Relaxed structures from a DFT study of W (Im-3m); in tension along [110]

They can include metastable forms, forms that only their symmetry keeps from distorting, and reference structures, such as a clean host or a free molecule. Many lattices were held, and may come from another functional.

The crystal (W), relaxed in r2SCAN with its tensile strain held at 1% and its other strains free:
{"group": "Fmmm", "cell": {"a": 3.16, "b": 4.464, "c": 4.523}, "sites": [["W", "4a", 0, 0, 0]]}

The crystal (W), relaxed in r2SCAN with its tensile strain held at 2.5% and its other strains free:
{"group": "Fmmm", "cell": {"a": 3.15, "b": 4.442, "c": 4.591}, "sites": [["W", "4a", 0, 0, 0]]}

The crystal (W), relaxed in r2SCAN with its tensile strain held at 5% and its other strains free:
{"group": "Fmmm", "cell": {"a": 3.136, "b": 4.409, "c": 4.703}, "sites": [["W", "4a", 0, 0, 0]]}

The crystal (W), relaxed in r2SCAN with its tensile strain held at 7.5% and its other strains free:
{"group": "Fmmm", "cell": {"a": 3.123, "b": 4.382, "c": 4.815}, "sites": [["W", "4a", 0, 0, 0]]}

The crystal (W), relaxed in r2SCAN with its tensile strain held at 10% and its other strains free:
{"group": "Fmmm", "cell": {"a": 3.108, "b": 4.358, "c": 4.927}, "sites": [["W", "4a", 0, 0, 0]]}

The crystal (W), relaxed in r2SCAN with its tensile strain held at 12.5% and its other strains free:
{"group": "Fmmm", "cell": {"a": 3.091, "b": 4.339, "c": 5.039}, "sites": [["W", "4a", 0, 0, 0]]}

The crystal (W), relaxed in r2SCAN with its tensile strain held at 15% and its other strains free:
{"group": "Fmmm", "cell": {"a": 3.075, "b": 4.329, "c": 5.15}, "sites": [["W", "4a", 0, 0, 0]]}

The crystal (W), relaxed in r2SCAN with its tensile strain held at 17.5% and its other strains free:
{"group": "Fmmm", "cell": {"a": 3.06, "b": 4.322, "c": 5.262}, "sites": [["W", "4a", 0, 0, 0]]}

The crystal (W), relaxed in r2SCAN with its tensile strain held at 20% and its other strains free:
{"group": "Fmmm", "cell": {"a": 3.046, "b": 4.318, "c": 5.374}, "sites": [["W", "4a", 0, 0, 0]]}

The crystal (W), relaxed in r2SCAN with its tensile strain held at 22.5% and its other strains free:
{"group": "Fmmm", "cell": {"a": 3.032, "b": 4.316, "c": 5.486}, "sites": [["W", "4a", 0, 0, 0]]}

The crystal (W), relaxed in r2SCAN with its tensile strain held at 25% and its other strains free:
{"group": "Fmmm", "cell": {"a": 3.012, "b": 4.321, "c": 5.598}, "sites": [["W", "4a", 0, 0, 0]]}

The crystal (W), relaxed in r2SCAN with its tensile strain held at 30% and its other strains free:
{"group": "Fmmm", "cell": {"a": 2.976, "b": 4.329, "c": 5.822}, "sites": [["W", "4a", 0, 0, 0]]}

The crystal (W), relaxed in r2SCAN with its tensile strain held at 32.5% and its other strains free:
{"group": "Fmmm", "cell": {"a": 2.963, "b": 4.329, "c": 5.934}, "sites": [["W", "4a", 0, 0, 0]]}

The crystal (W), relaxed in r2SCAN with its tensile strain held at 35% and its other strains free:
{"group": "Fmmm", "cell": {"a": 2.945, "b": 4.337, "c": 6.046}, "sites": [["W", "4a", 0, 0, 0]]}

The crystal (W), relaxed in r2SCAN with its tensile strain held at 27.5% and its other strains free:
{"group": "Fmmm", "cell": {"a": 2.995, "b": 4.321, "c": 5.71}, "sites": [["W", "4a", 0, 0, 0]]}

The crystal (W), relaxed in PBEsol with its tensile strain held at 1% and its other strains free:
{"group": "Fmmm", "cell": {"a": 3.146, "b": 4.445, "c": 4.504}, "sites": [["W", "4a", 0, 0, 0]]}

The crystal (W), relaxed in PBEsol with its tensile strain held at 2.5% and its other strains free:
{"group": "Fmmm", "cell": {"a": 3.136, "b": 4.423, "c": 4.571}, "sites": [["W", "4a", 0, 0, 0]]}

The crystal (W), relaxed in PBEsol with its tensile strain held at 5% and its other strains free:
{"group": "Fmmm", "cell": {"a": 3.121, "b": 4.391, "c": 4.683}, "sites": [["W", "4a", 0, 0, 0]]}

The crystal (W), relaxed in PBEsol with its tensile strain held at 7.5% and its other strains free:
{"group": "Fmmm", "cell": {"a": 3.106, "b": 4.365, "c": 4.794}, "sites": [["W", "4a", 0, 0, 0]]}

The crystal (W), relaxed in PBEsol with its tensile strain held at 10% and its other strains free:
{"group": "Fmmm", "cell": {"a": 3.089, "b": 4.342, "c": 4.906}, "sites": [["W", "4a", 0, 0, 0]]}

The crystal (W), relaxed in PBEsol with its tensile strain held at 12.5% and its other strains free:
{"group": "Fmmm", "cell": {"a": 3.071, "b": 4.324, "c": 5.017}, "sites": [["W", "4a", 0, 0, 0]]}

The crystal (W), relaxed in PBEsol with its tensile strain held at 15% and its other strains free:
{"group": "Fmmm", "cell": {"a": 3.054, "b": 4.315, "c": 5.129}, "sites": [["W", "4a", 0, 0, 0]]}

The crystal (W), relaxed in PBEsol with its tensile strain held at 17.5% and its other strains free:
{"group": "Fmmm", "cell": {"a": 3.04, "b": 4.31, "c": 5.24}, "sites": [["W", "4a", 0, 0, 0]]}

The crystal (W), relaxed in PBEsol with its tensile strain held at 20% and its other strains free:
{"group": "Fmmm", "cell": {"a": 3.023, "b": 4.307, "c": 5.352}, "sites": [["W", "4a", 0, 0, 0]]}

The crystal (W), relaxed in PBEsol with its tensile strain held at 22.5% and its other strains free:
{"group": "Fmmm", "cell": {"a": 3.009, "b": 4.306, "c": 5.463}, "sites": [["W", "4a", 0, 0, 0]]}

The crystal (W), relaxed in PBEsol with its tensile strain held at 25% and its other strains free:
{"group": "Fmmm", "cell": {"a": 2.989, "b": 4.307, "c": 5.575}, "sites": [["W", "4a", 0, 0, 0]]}

The crystal (W), relaxed in PBEsol with its tensile strain held at 27.5% and its other strains free:
{"group": "Fmmm", "cell": {"a": 2.969, "b": 4.312, "c": 5.686}, "sites": [["W", "4a", 0, 0, 0]]}

The crystal (W), relaxed in PBEsol with its tensile strain held at 32.5% and its other strains free:
{"group": "Fmmm", "cell": {"a": 2.936, "b": 4.322, "c": 5.909}, "sites": [["W", "4a", 0, 0, 0]]}

The crystal (W), relaxed in PBEsol with its tensile strain held at 35% and its other strains free:
{"group": "Fmmm", "cell": {"a": 2.917, "b": 4.333, "c": 6.021}, "sites": [["W", "4a", 0, 0, 0]]}

The crystal (W), relaxed in PBEsol with its tensile strain held at 30% and its other strains free:
{"group": "Fmmm", "cell": {"a": 2.954, "b": 4.315, "c": 5.798}, "sites": [["W", "4a", 0, 0, 0]]}

The crystal (W), relaxed in RPBE with its tensile strain held at 1% and its other strains free:
{"group": "Fmmm", "cell": {"a": 3.188, "b": 4.505, "c": 4.565}, "sites": [["W", "4a", 0, 0, 0]]}

The crystal (W), relaxed in RPBE with its tensile strain held at 2.5% and its other strains free:
{"group": "Fmmm", "cell": {"a": 3.178, "b": 4.483, "c": 4.632}, "sites": [["W", "4a", 0, 0, 0]]}

The crystal (W), relaxed in RPBE with its tensile strain held at 5% and its other strains free:
{"group": "Fmmm", "cell": {"a": 3.163, "b": 4.452, "c": 4.745}, "sites": [["W", "4a", 0, 0, 0]]}

The crystal (W), relaxed in RPBE with its tensile strain held at 7.5% and its other strains free:
{"group": "Fmmm", "cell": {"a": 3.148, "b": 4.425, "c": 4.858}, "sites": [["W", "4a", 0, 0, 0]]}

The crystal (W), relaxed in RPBE with its tensile strain held at 10% and its other strains free:
{"group": "Fmmm", "cell": {"a": 3.132, "b": 4.403, "c": 4.971}, "sites": [["W", "4a", 0, 0, 0]]}

The crystal (W), relaxed in RPBE with its tensile strain held at 12.5% and its other strains free:
{"group": "Fmmm", "cell": {"a": 3.114, "b": 4.385, "c": 5.084}, "sites": [["W", "4a", 0, 0, 0]]}

The crystal (W), relaxed in RPBE with its tensile strain held at 15% and its other strains free:
{"group": "Fmmm", "cell": {"a": 3.096, "b": 4.377, "c": 5.197}, "sites": [["W", "4a", 0, 0, 0]]}

The crystal (W), relaxed in RPBE with its tensile strain held at 17.5% and its other strains free:
{"group": "Fmmm", "cell": {"a": 3.081, "b": 4.373, "c": 5.31}, "sites": [["W", "4a", 0, 0, 0]]}

The crystal (W), relaxed in RPBE with its tensile strain held at 20% and its other strains free:
{"group": "Fmmm", "cell": {"a": 3.064, "b": 4.37, "c": 5.423}, "sites": [["W", "4a", 0, 0, 0]]}

The crystal (W), relaxed in RPBE with its tensile strain held at 22.5% and its other strains free:
{"group": "Fmmm", "cell": {"a": 3.048, "b": 4.37, "c": 5.536}, "sites": [["W", "4a", 0, 0, 0]]}

The crystal (W), relaxed in RPBE with its tensile strain held at 25% and its other strains free:
{"group": "Fmmm", "cell": {"a": 3.028, "b": 4.374, "c": 5.649}, "sites": [["W", "4a", 0, 0, 0]]}

The crystal (W), relaxed in RPBE with its tensile strain held at 30% and its other strains free:
{"group": "Fmmm", "cell": {"a": 2.994, "b": 4.382, "c": 5.875}, "sites": [["W", "4a", 0, 0, 0]]}

The crystal (W), relaxed in RPBE with its tensile strain held at 32.5% and its other strains free:
{"group": "Fmmm", "cell": {"a": 2.977, "b": 4.387, "c": 5.988}, "sites": [["W", "4a", 0, 0, 0]]}

The crystal (W), relaxed in RPBE with its tensile strain held at 35% and its other strains free:
{"group": "Fmmm", "cell": {"a": 2.956, "b": 4.4, "c": 6.101}, "sites": [["W", "4a", 0, 0, 0]]}

The crystal (W), relaxed in RPBE with its tensile strain held at 27.5% and its other strains free:
{"group": "Fmmm", "cell": {"a": 3.011, "b": 4.376, "c": 5.762}, "sites": [["W", "4a", 0, 0, 0]]}
